Relaxed structures: Fr2LiInCl6

In Fr2LiInCl6, one In atom in 4 was replaced by Si or Zn. All runs used one cell of 40 atoms, in which the atoms and the lattice relaxed.

Fr2LiInCl6 (Fm-3m), relaxed in r2SCAN+D4:
{"group": "Fm-3m", "cell": {"a": 10.382}, "sites": [["Cl", "24e", 0, 0, 0.2554], ["Fr", "8c", 0.25, 0.25, 0.25], ["In", "4b", 0, 0, 0.5], ["Li", "4a", 0, 0, 0]]}

Si substituting for In in Fr2LiInCl6 (Fm-3m), 1 in 4, spin-polarized, relaxed in r2SCAN:
{"group": "Pm-3m", "cell": {"a": 10.403}, "sites": [["Cl", "6e", 0, 0, 0.2562], ["Cl", "6f", 0.2685, 0.5, 0.5], ["Cl", "12h", 0, 0.2451, 0.5], ["Fr", "8g", 0.2512, 0.2512, 0.2512], ["In", "3d", 0, 0, 0.5], ["Li", "1a", 0, 0, 0], ["Li", "3c", 0, 0.5, 0.5], ["Si", "1b", 0.5, 0.5, 0.5]]}

Si substituting for In in Fr2LiInCl6 (Fm-3m), 1 in 4, spin-polarized, relaxed in PBEsol:
{"group": "Pm-3m", "cell": {"a": 10.27}, "sites": [["Cl", "6e", 0, 0, 0.2539], ["Cl", "6f", 0.2699, 0.5, 0.5], ["Cl", "12h", 0, 0.2477, 0.5], ["Fr", "8g", 0.2508, 0.2508, 0.2508], ["In", "3d", 0, 0, 0.5], ["Li", "1a", 0, 0, 0], ["Li", "3c", 0, 0.5, 0.5], ["Si", "1b", 0.5, 0.5, 0.5]]}

Si substituting for In in Fr2LiInCl6 (Fm-3m), 1 in 4, spin-polarized, relaxed in r2SCAN+D4:
{"group": "Pm-3m", "cell": {"a": 10.343}, "sites": [["Cl", "6e", 0, 0, 0.2553], ["Cl", "6f", 0.2675, 0.5, 0.5], ["Cl", "12h", 0, 0.2461, 0.5], ["Fr", "8g", 0.2513, 0.2513, 0.2513], ["In", "3d", 0, 0, 0.5], ["Li", "1a", 0, 0, 0], ["Li", "3c", 0, 0.5, 0.5], ["Si", "1b", 0.5, 0.5, 0.5]]}

Zn substituting for In in Fr2LiInCl6 (Fm-3m), 1 in 4, spin-polarized, relaxed in r2SCAN:
{"group": "Pm-3m", "cell": {"a": 10.409}, "sites": [["Cl", "6e", 0, 0, 0.2562], ["Cl", "6f", 0.2604, 0.5, 0.5], ["Cl", "12h", 0, 0.2444, 0.5], ["Fr", "8g", 0.2513, 0.2513, 0.2513], ["In", "3d", 0, 0, 0.5], ["Li", "1a", 0, 0, 0], ["Li", "3c", 0, 0.5, 0.5], ["Zn", "1b", 0.5, 0.5, 0.5]]}

Zn substituting for In in Fr2LiInCl6 (Fm-3m), 1 in 4, spin-polarized, relaxed in PBEsol:
{"group": "Pm-3m", "cell": {"a": 10.27}, "sites": [["Cl", "6e", 0, 0, 0.2546], ["Cl", "6f", 0.2583, 0.5, 0.5], ["Cl", "12h", 0, 0.246, 0.5], ["Fr", "8g", 0.2512, 0.2512, 0.2512], ["In", "3d", 0, 0, 0.5], ["Li", "1a", 0, 0, 0], ["Li", "3c", 0, 0.5, 0.5], ["Zn", "1b", 0.5, 0.5, 0.5]]}

Zn substituting for In in Fr2LiInCl6 (Fm-3m), 1 in 4, spin-polarized, relaxed in r2SCAN+D4:
{"group": "Pm-3m", "cell": {"a": 10.346}, "sites": [["Cl", "6e", 0, 0, 0.2553], ["Cl", "6f", 0.2594, 0.5, 0.5], ["Cl", "12h", 0, 0.2454, 0.5], ["Fr", "8g", 0.2514, 0.2514, 0.2514], ["In", "3d", 0, 0, 0.5], ["Li", "1a", 0, 0, 0], ["Li", "3c", 0, 0.5, 0.5], ["Zn", "1b", 0.5, 0.5, 0.5]]}
